Relaxed structures from a DFT study of an adlayer of SiF on Si-terminated IrSi(011) (axes b < a < c)

They can include metastable forms and reference structures, such as a clean host or a free molecule. Learned potentials proposed many of the starting structures, and made any amorphous part.

A slab (F12Ir48Si60), relaxed in rev-vdW-DF2 with the first 48 atoms held:
120
Lattice="13.176 0 0 -5.5698 11.9409 0 0 0 25" pbc="T T F"
Si 6.923 2.416 6
Si -0.296 2.818 6
Si 2.237 5.401 6
Si 8.194 5.803 6
Si -2.449 8.386 6
Si 3.507 8.788 6
Si 6.04 11.371 6
Si -1.179 11.774 6
Ir 0.398 0.6 6.788
Ir 4.62 2.107 6.788
Ir 8.888 3.585 6.788
Ir -0.066 5.092 6.788
Ir 4.201 6.571 6.788
Ir 8.423 8.078 6.788
Ir -0.485 9.556 6.788
Ir 3.737 11.063 6.788
Ir 6.696 0.194 7.05
Ir 10.963 1.672 7.05
Ir 2.009 3.179 7.05
Ir 6.277 4.657 7.05
Ir -2.677 6.164 7.05
Ir 1.59 7.643 7.05
Ir 5.812 9.15 7.05
Ir -3.096 10.628 7.05
Si 2.703 0.961 7.837
Si 8.66 1.364 7.837
Si 11.193 3.947 7.837
Si 3.973 4.349 7.837
Si 6.506 6.932 7.837
Si -0.713 7.334 7.837
Si 1.82 9.917 7.837
Si 7.777 10.319 7.837
Si 12.434 0.724 8.916
Si 5.215 1.126 8.916
Si 7.747 3.709 8.916
Si 0.528 4.111 8.916
Si 3.061 6.694 8.916
Si 9.018 7.096 8.916
Si -1.625 9.68 8.916
Si 4.331 10.082 8.916
Ir 10.131 0.415 9.704
Ir 1.222 1.894 9.704
Ir 5.444 3.401 9.704
Ir 9.712 4.879 9.704
Ir 0.758 6.386 9.704
Ir 5.025 7.864 9.704
Ir -3.929 9.371 9.704
Ir 0.339 10.849 9.704
Ir 7.534 1.506 9.972
Ir -1.371 2.988 10.003
Ir 2.84 4.495 9.99
Ir 7.131 5.984 10.003
Ir -1.834 7.482 10.009
Ir 6.653 10.475 9.974
Ir -2.253 11.939 10.042
Ir 2.433 8.952 10.061
Si 3.487 2.292 10.693
Si 9.51 2.646 10.711
Si -1.185 5.268 10.675
Si 4.844 5.639 10.689
Si 7.313 8.274 10.701
Si 0.155 8.621 10.722
Si 2.608 11.242 10.727
Si -4.522 11.599 10.721
Si 6.032 2.37 11.777
Si 8.577 4.971 11.828
Si 1.345 5.415 11.789
Si -3.335 8.414 11.794
Si 5.137 11.31 11.801
Si 0.113 1.97 11.872
Si 3.865 7.926 11.89
Si -0.793 10.923 11.878
Ir 6.74 0.188 12.623
Ir 6.28 4.657 12.629
Ir 5.875 9.046 12.581
Ir 10.95 1.691 12.661
Ir 3.582 5.651 12.741
Ir 7.358 11.6 12.729
Ir 4.067 1.174 12.768
Ir 1.992 3.204 12.803
Ir -0.619 4.172 12.763
Ir -2.666 6.132 12.786
Ir 7.937 7.145 12.762
Ir 1.585 7.654 12.832
Ir -1.084 8.674 12.845
Ir 3.225 10.106 12.832
Ir -3.097 10.66 12.803
Ir 8.294 2.721 12.908
Si 9.005 0.497 13.415
Si 4.329 3.491 13.388
Si -0.378 6.452 13.419
Si 10.263 3.899 13.505
Si 5.662 6.841 13.57
Si 8.138 9.476 13.642
Si 1.806 0.943 13.671
Si 0.9 9.844 13.71
Si 6.724 3.37 14.617
Si 1.021 4.363 14.614
Si 9.479 7.247 14.614
Si -2.511 9.339 14.668
Si 11.062 0.958 14.918
Si 4.938 1.638 15.002
Si 1.8 6.664 14.983
Si 6.336 9.35 15.029
Si 4.361 10.589 14.959
Si 0.758 11.747 15.019
Si 0.129 0.446 15.138
Si 4.07 6.324 15.151
F 7.586 0.188 15.983
F 0.605 3.653 16.004
F 7.139 4.081 15.993
F 9.2 6.54 16.027
F 10.405 1.892 16.071
F 4.446 5.051 16.093
F -2.094 9.944 16.096
F 3.903 1.906 16.215
F 1.018 7.386 16.21
F 6.321 8.258 16.23
F 3.593 10.161 16.316
F -5.096 11.321 16.319

A slab (F12Ir48Si60), relaxed in rev-vdW-DF2 with the first 48 atoms held:
120
Lattice="13.176 0 0 -5.5698 11.9409 0 0 0 25" pbc="T T F"
Si 6.923 2.416 6
Si -0.296 2.818 6
Si 2.237 5.401 6
Si 8.194 5.803 6
Si -2.449 8.386 6
Si 3.507 8.788 6
Si 6.04 11.371 6
Si -1.179 11.774 6
Ir 0.398 0.6 6.788
Ir 4.62 2.107 6.788
Ir 8.888 3.585 6.788
Ir -0.066 5.092 6.788
Ir 4.201 6.571 6.788
Ir 8.423 8.078 6.788
Ir -0.485 9.556 6.788
Ir 3.737 11.063 6.788
Ir 6.696 0.194 7.05
Ir 10.963 1.672 7.05
Ir 2.009 3.179 7.05
Ir 6.277 4.657 7.05
Ir -2.677 6.164 7.05
Ir 1.59 7.643 7.05
Ir 5.812 9.15 7.05
Ir -3.096 10.628 7.05
Si 2.703 0.961 7.837
Si 8.66 1.364 7.837
Si 11.193 3.947 7.837
Si 3.973 4.349 7.837
Si 6.506 6.932 7.837
Si -0.713 7.334 7.837
Si 1.82 9.917 7.837
Si 7.777 10.319 7.837
Si 12.434 0.724 8.916
Si 5.215 1.126 8.916
Si 7.747 3.709 8.916
Si 0.528 4.111 8.916
Si 3.061 6.694 8.916
Si 9.018 7.096 8.916
Si -1.625 9.68 8.916
Si 4.331 10.082 8.916
Ir 10.131 0.415 9.704
Ir 1.222 1.894 9.704
Ir 5.444 3.401 9.704
Ir 9.712 4.879 9.704
Ir 0.758 6.386 9.704
Ir 5.025 7.864 9.704
Ir -3.929 9.371 9.704
Ir 0.339 10.849 9.704
Ir 3.332 0.028 9.948
Ir 7.512 1.462 9.941
Ir 7.103 5.947 9.915
Ir -1.85 7.472 9.93
Ir -1.388 3.002 10.035
Ir 2.855 4.503 10.01
Ir 2.403 8.94 10
Ir 6.658 10.447 9.954
Si 3.516 2.294 10.698
Si -1.166 5.291 10.698
Si 4.847 5.656 10.712
Si 2.626 11.234 10.73
Si -4.547 11.612 10.683
Si 7.36 8.19 10.815
Si 0.097 8.624 10.78
Si 9.456 2.626 10.855
Si 0.101 2.05 11.829
Si 6.192 2.439 11.805
Si 8.555 5.102 11.823
Si 1.367 5.457 11.798
Si 3.88 8.012 11.849
Si -3.318 8.436 11.839
Si -0.705 11.058 11.84
Si 5.215 11.423 11.778
Ir 5.835 9.165 12.513
Ir -2.992 10.736 12.482
Ir 6.33 4.807 12.61
Ir -2.622 6.201 12.561
Ir 6.788 0.279 12.846
Ir 4.123 1.28 12.81
Ir 11.035 1.688 12.76
Ir 2.037 3.229 12.765
Ir -0.556 4.264 12.845
Ir 1.612 7.677 12.784
Ir 3.267 10.249 12.769
Ir 3.652 5.778 12.909
Ir 7.541 11.686 12.901
Ir -0.977 8.808 12.998
Ir 8.389 2.844 13.192
Ir 8.017 7.398 13.185
Si 1.84 0.962 13.44
Si 4.397 3.597 13.399
Si 10.396 3.955 13.497
Si 1.024 9.918 13.478
Si 9.17 0.479 13.692
Si 5.615 6.962 13.694
Si -0.362 6.537 13.751
Si 8.311 9.658 13.909
Si 1.052 4.273 14.648
Si -2.565 9.828 14.633
Si 11.64 0.268 14.677
Si 6.638 3.673 14.683
Si 2.185 6.387 14.698
Si 9.596 6.538 14.737
Si 5.334 9.915 14.774
Si 4.718 1.896 15.081
Si 6.48 0.43 15.231
Si 6.82 8.113 15.328
Si -1.627 7.653 15.368
Si 8.375 1.699 15.476
F 9.317 5.267 15.72
F 4.027 9.572 15.693
F -2.102 10.886 15.772
F 12.031 0.983 16.062
F 0.735 3.564 16.05
F 6.656 4.507 16.061
F 2.567 6.995 16.13
F 0.74 10.982 16.061
F 3.639 2.22 16.237
F 9.169 2.32 16.727
F 7.441 7.632 16.744
F -1.041 8.102 16.805

A slab (F16Ir48Si64), relaxed in rev-vdW-DF2 with the first 48 atoms held:
128
Lattice="13.176 0 0 -5.5698 11.9409 0 0 0 25" pbc="T T F"
Si 6.923 2.416 6
Si -0.296 2.818 6
Si 2.237 5.401 6
Si 8.194 5.803 6
Si -2.449 8.386 6
Si 3.507 8.788 6
Si 6.04 11.371 6
Si -1.179 11.774 6
Ir 0.398 0.6 6.788
Ir 4.62 2.107 6.788
Ir 8.888 3.585 6.788
Ir -0.066 5.092 6.788
Ir 4.201 6.571 6.788
Ir 8.423 8.078 6.788
Ir -0.485 9.556 6.788
Ir 3.737 11.063 6.788
Ir 6.696 0.194 7.05
Ir 10.963 1.672 7.05
Ir 2.009 3.179 7.05
Ir 6.277 4.657 7.05
Ir -2.677 6.164 7.05
Ir 1.59 7.643 7.05
Ir 5.812 9.15 7.05
Ir -3.096 10.628 7.05
Si 2.703 0.961 7.837
Si 8.66 1.364 7.837
Si 11.193 3.947 7.837
Si 3.973 4.349 7.837
Si 6.506 6.932 7.837
Si -0.713 7.334 7.837
Si 1.82 9.917 7.837
Si 7.777 10.319 7.837
Si 12.434 0.724 8.916
Si 5.215 1.126 8.916
Si 7.747 3.709 8.916
Si 0.528 4.111 8.916
Si 3.061 6.694 8.916
Si 9.018 7.096 8.916
Si -1.625 9.68 8.916
Si 4.331 10.082 8.916
Ir 10.131 0.415 9.704
Ir 1.222 1.894 9.704
Ir 5.444 3.401 9.704
Ir 9.712 4.879 9.704
Ir 0.758 6.386 9.704
Ir 5.025 7.864 9.704
Ir -3.929 9.371 9.704
Ir 0.339 10.849 9.704
Ir 7.535 1.486 9.919
Ir -1.389 2.985 9.93
Ir 2.841 4.49 9.907
Ir -1.832 7.463 9.897
Ir 3.323 0.014 10.01
Ir 7.112 5.981 9.995
Ir 2.394 8.916 10.007
Ir 6.662 10.483 9.966
Si 3.53 2.304 10.666
Si 7.304 8.276 10.659
Si 9.461 2.671 10.808
Si -1.139 5.23 10.765
Si 4.781 5.656 10.793
Si 0.11 8.598 10.8
Si 2.64 11.184 10.796
Si -4.538 11.615 10.752
Si 0.06 2.003 11.83
Si 6.158 2.48 11.783
Si 1.452 5.523 11.804
Si -3.253 8.413 11.754
Si -0.758 10.973 11.835
Si 5.182 11.388 11.814
Si 8.619 4.987 11.858
Si 3.87 8.083 11.873
Ir -2.539 6.247 12.443
Ir 10.919 1.717 12.471
Ir 2.031 3.265 12.507
Ir 6.802 0.317 12.57
Ir 5.87 9.218 12.601
Ir 6.306 4.737 12.652
Ir 7.907 7.153 12.721
Ir -3.037 10.693 12.663
Ir 4.107 1.228 12.757
Ir 3.702 5.845 13.025
Ir 1.663 7.737 13.033
Ir -0.986 8.775 12.991
Ir 7.443 11.664 12.966
Ir -0.689 4.134 13.109
Si 9.002 0.702 13.322
Ir 8.421 2.981 13.335
Si 4.328 3.571 13.331
Ir 3.221 10.268 13.264
Si 8.279 9.429 13.456
Si 1.92 1.007 13.62
Si -0.376 6.467 13.618
Si 5.723 7.022 13.614
Si 0.823 10.067 13.726
Si 10.22 4.45 13.958
Si 1.217 4.086 14.547
Si 6.049 10.513 14.587
Si 6.619 3.604 14.725
Si -2.734 9.511 14.703
Si 2.02 6.213 14.909
Si 6.173 0.036 14.955
Si 4.846 1.879 15.039
Si 8.547 7.411 14.988
Si 2.898 8.732 15.03
Si 0.169 0.906 15.078
Si 11.863 2.712 15.062
Si 9.601 2.094 15.295
Si 4.354 6.926 15.419
Si -1.383 7.501 15.403
Si 4.176 11.537 15.352
Si 10.116 5.903 15.811
F 6.61 9.79 15.923
F 1.496 3.34 15.956
F -2.6 10.402 16.038
F 7.356 0.228 16.066
F 6.736 4.449 16.087
F 7.442 7.501 16.164
F 3.866 2.076 16.297
F 2.049 9.162 16.329
F 0.364 0.136 16.477
F -1.095 3.566 16.459
F 1.589 6.518 16.456
F 8.927 2.469 16.717
F -0.625 8.178 16.651
F 4.653 6.286 16.855
F 3.919 11.055 16.865
F 9.888 5.502 17.348

A slab (F16Ir48Si64), relaxed in rev-vdW-DF2 with the first 48 atoms held:
128
Lattice="13.176 0 0 -5.5698 11.9409 0 0 0 25" pbc="T T F"
Si 6.923 2.416 6
Si -0.296 2.818 6
Si 2.237 5.401 6
Si 8.194 5.803 6
Si -2.449 8.386 6
Si 3.507 8.788 6
Si 6.04 11.371 6
Si -1.179 11.774 6
Ir 0.398 0.6 6.788
Ir 4.62 2.107 6.788
Ir 8.888 3.585 6.788
Ir -0.066 5.092 6.788
Ir 4.201 6.571 6.788
Ir 8.423 8.078 6.788
Ir -0.485 9.556 6.788
Ir 3.737 11.063 6.788
Ir 6.696 0.194 7.05
Ir 10.963 1.672 7.05
Ir 2.009 3.179 7.05
Ir 6.277 4.657 7.05
Ir -2.677 6.164 7.05
Ir 1.59 7.643 7.05
Ir 5.812 9.15 7.05
Ir -3.096 10.628 7.05
Si 2.703 0.961 7.837
Si 8.66 1.364 7.837
Si 11.193 3.947 7.837
Si 3.973 4.349 7.837
Si 6.506 6.932 7.837
Si -0.713 7.334 7.837
Si 1.82 9.917 7.837
Si 7.777 10.319 7.837
Si 12.434 0.724 8.916
Si 5.215 1.126 8.916
Si 7.747 3.709 8.916
Si 0.528 4.111 8.916
Si 3.061 6.694 8.916
Si 9.018 7.096 8.916
Si -1.625 9.68 8.916
Si 4.331 10.082 8.916
Ir 10.131 0.415 9.704
Ir 1.222 1.894 9.704
Ir 5.444 3.401 9.704
Ir 9.712 4.879 9.704
Ir 0.758 6.386 9.704
Ir 5.025 7.864 9.704
Ir -3.929 9.371 9.704
Ir 0.339 10.849 9.704
Ir -1.384 3.006 9.897
Ir 2.839 4.483 9.933
Ir 6.655 10.467 9.943
Ir -2.271 11.938 9.946
Ir 7.524 1.464 9.961
Ir 7.113 5.975 9.955
Ir -1.825 7.482 10.031
Ir 2.41 8.92 9.978
Si 9.456 2.676 10.736
Si 4.811 5.647 10.686
Si 7.34 8.254 10.672
Si 3.54 2.252 10.768
Si -1.144 5.233 10.819
Si 0.168 8.619 10.752
Si 2.642 11.187 10.83
Si -4.571 11.628 10.779
Si 0.063 2.067 11.791
Si 6.119 2.423 11.822
Si 8.59 5.053 11.824
Si 1.369 5.557 11.843
Si -0.75 11.075 11.82
Si 5.19 11.395 11.756
Si 3.859 8.06 11.852
Si -3.325 8.46 11.855
Ir 10.953 1.836 12.385
Ir 5.891 9.107 12.51
Ir 2.043 3.276 12.572
Ir 6.283 4.765 12.58
Ir -3.097 10.796 12.627
Ir 6.829 0.269 12.763
Ir 3.633 5.798 12.75
Ir -2.633 6.228 12.752
Ir 7.92 7.219 12.848
Ir -1.05 8.78 12.856
Ir 4.099 1.265 13.135
Ir 7.305 11.652 13.068
Ir 8.323 2.873 13.181
Ir -0.519 4.343 13.181
Ir 1.681 7.752 13.188
Ir 3.401 10.326 13.171
Si 4.342 3.643 13.418
Si 10.34 3.968 13.489
Si 1.718 1.144 13.601
Si 5.643 6.958 13.633
Si 9.27 0.683 13.702
Si -0.385 6.621 13.74
Si 8.31 9.525 13.736
Si 0.922 9.998 13.655
Si 5.552 10.521 14.323
Si 6.674 3.742 14.671
Si 1.416 4.191 14.653
Si 9.216 6.555 14.714
Si -2.054 11.386 14.704
Si 3.087 8.871 15.013
Si 6.467 0.321 15.076
Si -0.082 0.991 15.06
Si 5.006 2.093 15.238
Si -1.276 3.01 15.189
Si 2.249 6.305 15.169
Si -1.597 8.673 15.172
Si 9.634 2.273 15.322
F -0.873 6.953 15.483
Si 4.439 7.021 15.616
Si -3.91 8.64 15.74
F 9.23 5.31 15.756
F 5.652 10.2 15.9
Si -0.244 10.298 15.948
F 1.595 3.303 16
F 6.748 4.654 15.998
F -3.024 11.671 15.998
F 7.71 0.257 16.12
F 2.417 9.413 16.395
F -0.064 0.251 16.485
F 4.158 2.335 16.579
F -1.076 3.842 16.571
F 1.484 6.744 16.551
F 8.898 2.656 16.702
F 5.085 7.079 17.089
F 8.875 8.962 17.26
F -0.119 10.61 17.521

A slab (F16Ir48Si64), relaxed in rev-vdW-DF2 with the first 48 atoms held:
128
Lattice="13.176 0 0 -5.5698 11.9409 0 0 0 25" pbc="T T F"
Si 6.923 2.416 6
Si -0.296 2.818 6
Si 2.237 5.401 6
Si 8.194 5.803 6
Si -2.449 8.386 6
Si 3.507 8.788 6
Si 6.04 11.371 6
Si -1.179 11.774 6
Ir 0.398 0.6 6.788
Ir 4.62 2.107 6.788
Ir 8.888 3.585 6.788
Ir -0.066 5.092 6.788
Ir 4.201 6.571 6.788
Ir 8.423 8.078 6.788
Ir -0.485 9.556 6.788
Ir 3.737 11.063 6.788
Ir 6.696 0.194 7.05
Ir 10.963 1.672 7.05
Ir 2.009 3.179 7.05
Ir 6.277 4.657 7.05
Ir -2.677 6.164 7.05
Ir 1.59 7.643 7.05
Ir 5.812 9.15 7.05
Ir -3.096 10.628 7.05
Si 2.703 0.961 7.837
Si 8.66 1.364 7.837
Si 11.193 3.947 7.837
Si 3.973 4.349 7.837
Si 6.506 6.932 7.837
Si -0.713 7.334 7.837
Si 1.82 9.917 7.837
Si 7.777 10.319 7.837
Si 12.434 0.724 8.916
Si 5.215 1.126 8.916
Si 7.747 3.709 8.916
Si 0.528 4.111 8.916
Si 3.061 6.694 8.916
Si 9.018 7.096 8.916
Si -1.625 9.68 8.916
Si 4.331 10.082 8.916
Ir 10.131 0.415 9.704
Ir 1.222 1.894 9.704
Ir 5.444 3.401 9.704
Ir 9.712 4.879 9.704
Ir 0.758 6.386 9.704
Ir 5.025 7.864 9.704
Ir -3.929 9.371 9.704
Ir 0.339 10.849 9.704
Ir 7.52 1.445 9.946
Ir -1.377 3 9.892
Ir 2.835 4.505 9.94
Ir 6.658 10.47 9.942
Ir 3.32 0.015 10.028
Ir 7.115 5.972 9.959
Ir -1.845 7.447 9.98
Ir 2.387 8.917 9.991
Si 3.513 2.306 10.672
Si 9.459 2.665 10.741
Si 4.826 5.644 10.686
Si 7.345 8.261 10.656
Si -1.133 5.224 10.826
Si 0.107 8.601 10.801
Si 2.65 11.181 10.827
Si -4.564 11.621 10.783
Si 5.197 11.43 11.744
Si 0.101 2.033 11.836
Si 6.208 2.41 11.792
Si 8.602 5.025 11.838
Si 3.853 8.029 11.828
Si -3.288 8.445 11.844
Si -0.725 11.025 11.847
Si 1.351 5.537 11.866
Ir 10.964 1.866 12.394
Ir 5.894 9.104 12.502
Ir 2.058 3.24 12.605
Ir 6.284 4.742 12.589
Ir 3.634 5.783 12.74
Ir -2.58 6.252 12.735
Ir -3.079 10.72 12.707
Ir 6.897 0.272 12.818
Ir 4.145 1.208 12.778
Ir 7.913 7.157 12.772
Ir -0.944 8.837 13.034
Ir 7.317 11.686 12.996
Ir 3.456 10.355 13.145
Ir 8.335 2.904 13.236
Ir -0.504 4.301 13.192
Ir 1.713 7.748 13.182
Si 4.356 3.569 13.274
Si 10.357 3.997 13.547
Si 5.655 6.922 13.628
Si 8.112 9.491 13.645
Si 1.01 10.013 13.555
Si 9.289 0.716 13.699
Si 1.904 1.014 13.654
Si -0.366 6.58 13.859
Si 5.588 10.588 14.303
Si 6.572 3.591 14.662
Si 1.434 4.156 14.662
Si 9.264 6.705 14.674
Si 3.226 8.749 14.825
Si -2.33 9.924 14.775
Si 0.075 0.93 15.046
Si 4.978 1.742 14.99
Si 6.548 0.061 15.174
Si -1.217 2.917 15.189
Si 2.309 6.256 15.165
Si 9.675 2.286 15.34
Si -0.747 7.961 15.634
F 9.074 5.485 15.727
Si 4.51 6.944 15.662
Si 8.996 8.802 15.704
F -1.67 11.001 15.848
F 5.65 10.285 15.887
F 1.589 3.318 16.041
F 6.57 4.425 16.04
F 7.809 0.257 16.193
F 3.976 2.008 16.225
Si 0.613 9.786 16.302
F 0.209 0.097 16.423
F 2.282 9.324 16.465
F -1.029 3.753 16.575
F 1.556 6.678 16.588
F 8.966 2.676 16.731
F -1.724 7.543 16.867
F 5.11 7.183 17.136
F 8.467 8.972 17.205
F 0.351 10.241 17.81

A slab (F16Ir48Si64), relaxed in rev-vdW-DF2 with the first 48 atoms held:
128
Lattice="13.176 0 0 -5.5698 11.9409 0 0 0 25" pbc="T T F"
Si 6.923 2.416 6
Si -0.296 2.818 6
Si 2.237 5.401 6
Si 8.194 5.803 6
Si -2.449 8.386 6
Si 3.507 8.788 6
Si 6.04 11.371 6
Si -1.179 11.774 6
Ir 0.398 0.6 6.788
Ir 4.62 2.107 6.788
Ir 8.888 3.585 6.788
Ir -0.066 5.092 6.788
Ir 4.201 6.571 6.788
Ir 8.423 8.078 6.788
Ir -0.485 9.556 6.788
Ir 3.737 11.063 6.788
Ir 6.696 0.194 7.05
Ir 10.963 1.672 7.05
Ir 2.009 3.179 7.05
Ir 6.277 4.657 7.05
Ir -2.677 6.164 7.05
Ir 1.59 7.643 7.05
Ir 5.812 9.15 7.05
Ir -3.096 10.628 7.05
Si 2.703 0.961 7.837
Si 8.66 1.364 7.837
Si 11.193 3.947 7.837
Si 3.973 4.349 7.837
Si 6.506 6.932 7.837
Si -0.713 7.334 7.837
Si 1.82 9.917 7.837
Si 7.777 10.319 7.837
Si 12.434 0.724 8.916
Si 5.215 1.126 8.916
Si 7.747 3.709 8.916
Si 0.528 4.111 8.916
Si 3.061 6.694 8.916
Si 9.018 7.096 8.916
Si -1.625 9.68 8.916
Si 4.331 10.082 8.916
Ir 10.131 0.415 9.704
Ir 1.222 1.894 9.704
Ir 5.444 3.401 9.704
Ir 9.712 4.879 9.704
Ir 0.758 6.386 9.704
Ir 5.025 7.864 9.704
Ir -3.929 9.371 9.704
Ir 0.339 10.849 9.704
Ir 7.529 1.478 9.932
Ir -1.387 2.986 9.924
Ir -1.834 7.466 9.898
Ir 3.315 0.018 10.01
Ir 2.855 4.513 9.953
Ir 7.125 5.982 10.017
Ir 2.384 8.914 9.985
Ir 6.662 10.478 9.976
Si 3.536 2.307 10.68
Si 4.857 5.631 10.709
Si 7.305 8.284 10.685
Si 9.462 2.678 10.802
Si -1.158 5.234 10.758
Si 0.099 8.596 10.834
Si 2.651 11.177 10.79
Si -4.539 11.606 10.779
Si 0.074 1.962 11.84
Si 6.12 2.505 11.782
Si 1.363 5.462 11.804
Si 3.868 8.072 11.842
Si -3.255 8.43 11.764
Si -0.802 11.016 11.815
Si 5.21 11.383 11.81
Si 8.622 5.023 11.862
Ir 10.947 1.71 12.451
Ir 2.031 3.211 12.508
Ir -2.523 6.288 12.459
Ir 6.771 0.325 12.656
Ir 3.655 5.758 12.744
Ir 7.852 7.149 12.746
Ir 5.829 9.206 12.651
Ir -3.038 10.696 12.696
Ir 4.123 1.268 12.814
Ir 6.304 4.691 12.751
Ir 1.661 7.705 12.973
Ir 7.435 11.637 13.019
Ir -0.673 4.146 13.095
Ir -0.954 8.829 13.125
Si 9.02 0.703 13.313
Ir 8.509 3.005 13.262
Ir 3.236 10.259 13.275
Si 8.264 9.409 13.469
Si 0.903 10.085 13.547
Si 4.271 3.59 13.622
Si -0.366 6.475 13.645
Si 5.59 6.951 13.613
Si 1.949 0.995 13.685
Si 10.253 4.473 13.952
Si 1.221 4.054 14.526
Si 5.728 1.314 14.592
Si 6.039 10.5 14.645
Si 6.755 3.479 14.741
Si -2.759 9.499 14.737
Si 2.078 6.182 14.891
Si 8.55 7.387 14.982
Si 2.901 8.615 14.95
Si 0.16 0.903 15.098
Si 11.876 2.722 15.062
Si 9.636 2.07 15.239
Si 4.091 11.49 15.305
Si -1.353 7.486 15.454
Si 4.095 4.74 15.704
Si 4.559 7.033 15.739
Si 10.125 5.902 15.813
F 5.516 0.475 15.948
F 1.485 3.295 15.942
F 6.588 9.781 15.985
F -2.689 10.354 16.095
F 6.907 4.231 16.167
F 7.453 7.482 16.169
F 1.931 9.102 16.151
F 1.538 6.506 16.41
F 0.311 0.16 16.518
F -1.086 3.585 16.453
F 8.877 2.296 16.654
F -0.659 8.144 16.743
F 3.409 11.232 16.733
F 3.772 4.092 17.134
F 4.934 7.555 17.211
F 9.883 5.466 17.34

A slab (F20Ir48Si68), relaxed in rev-vdW-DF2 with the first 48 atoms held:
136
Lattice="13.176 0 0 -5.5698 11.9409 0 0 0 25" pbc="T T F"
Si 6.923 2.416 6
Si -0.296 2.818 6
Si 2.237 5.401 6
Si 8.194 5.803 6
Si -2.449 8.386 6
Si 3.507 8.788 6
Si 6.04 11.371 6
Si -1.179 11.774 6
Ir 0.398 0.6 6.788
Ir 4.62 2.107 6.788
Ir 8.888 3.585 6.788
Ir -0.066 5.092 6.788
Ir 4.201 6.571 6.788
Ir 8.423 8.078 6.788
Ir -0.485 9.556 6.788
Ir 3.737 11.063 6.788
Ir 6.696 0.194 7.05
Ir 10.963 1.672 7.05
Ir 2.009 3.179 7.05
Ir 6.277 4.657 7.05
Ir -2.677 6.164 7.05
Ir 1.59 7.643 7.05
Ir 5.812 9.15 7.05
Ir -3.096 10.628 7.05
Si 2.703 0.961 7.837
Si 8.66 1.364 7.837
Si 11.193 3.947 7.837
Si 3.973 4.349 7.837
Si 6.506 6.932 7.837
Si -0.713 7.334 7.837
Si 1.82 9.917 7.837
Si 7.777 10.319 7.837
Si 12.434 0.724 8.916
Si 5.215 1.126 8.916
Si 7.747 3.709 8.916
Si 0.528 4.111 8.916
Si 3.061 6.694 8.916
Si 9.018 7.096 8.916
Si -1.625 9.68 8.916
Si 4.331 10.082 8.916
Ir 10.131 0.415 9.704
Ir 1.222 1.894 9.704
Ir 5.444 3.401 9.704
Ir 9.712 4.879 9.704
Ir 0.758 6.386 9.704
Ir 5.025 7.864 9.704
Ir -3.929 9.371 9.704
Ir 0.339 10.849 9.704
Ir 3.312 0.004 9.942
Ir -1.38 2.99 9.931
Ir 7.535 1.514 10.024
Ir 2.854 4.501 10.017
Ir 7.098 5.96 9.97
Ir -1.829 7.476 9.989
Ir 2.418 8.942 9.987
Ir 6.653 10.457 10
Si 9.532 2.668 10.649
Si 4.863 5.635 10.691
Si 0.169 8.623 10.72
Si -4.528 11.624 10.664
Si 3.536 2.255 10.833
Si -1.147 5.245 10.819
Si 7.321 8.232 10.83
Si 2.641 11.208 10.842
Si 0.062 2.145 11.786
Si 6 2.511 11.845
Si 8.553 5.147 11.804
Si 1.345 5.515 11.835
Si 3.924 8.125 11.841
Si -3.328 8.456 11.789
Si -0.766 11.076 11.826
Si 5.135 11.419 11.805
Ir 10.95 1.798 12.585
Ir -3.075 10.754 12.599
Ir 6.729 0.271 12.742
Ir 8.305 2.769 12.742
Ir 2.02 3.258 12.69
Ir 3.648 5.763 12.746
Ir -2.612 6.274 12.693
Ir 7.433 11.758 12.732
Ir -1.04 8.76 12.764
Ir 5.902 9.281 12.784
Ir 6.322 4.816 12.924
Ir 1.643 7.791 12.934
Ir 7.978 7.317 13.141
Ir 4.084 1.357 13.211
Ir -0.59 4.345 13.182
Ir 3.288 10.313 13.186
Si 10.162 4.083 13.531
Si 1.645 1.083 13.582
Si 5.521 7.091 13.678
Si 9.024 0.725 13.845
Si 8.181 9.67 13.783
Si 0.81 10.059 13.762
Si 4.246 3.696 13.89
Si -0.414 6.66 13.884
Si -3.289 7.553 14.582
Si 11.804 0.77 14.668
Si 5.913 1.235 14.694
Si 7.01 3.296 14.674
Si 1.253 4.214 14.666
Si 2.366 6.276 14.68
Si -2.273 9.73 14.69
Si 5.159 10.565 14.666
Si 7.618 5.723 14.882
Si 2.868 8.722 14.916
Si -1.423 3.12 15.116
Si 3.191 0.16 15.175
Si 9.115 3.864 15.721
Si 4.446 6.876 15.778
Si 0.662 0.494 15.886
Si -0.201 9.608 15.864
F 1.291 3.378 16.041
F 5.9 0.485 16.108
F 9.771 6.936 16.075
Si 8.375 10.073 16.131
Si 9.195 1.477 16.156
Si 4.401 4.491 16.178
Si -0.211 7.269 16.199
F 4.915 10.108 16.198
F 7.091 6.218 16.335
F 2.375 9.181 16.4
F 3.421 0.805 16.646
F -1.243 3.743 16.599
F 1.182 6.736 16.87
F 7.191 9.301 16.88
F 5.71 3.926 16.953
F 10.432 1.03 17.1
F -3.579 9.754 17.147
F 7.986 1.23 17.172
F 9.349 4.474 17.193
F 4.676 7.517 17.234
F 0.763 1.204 17.321
F 3.277 4.287 17.295
F -1.245 6.822 17.325
F -0.121 10.274 17.323
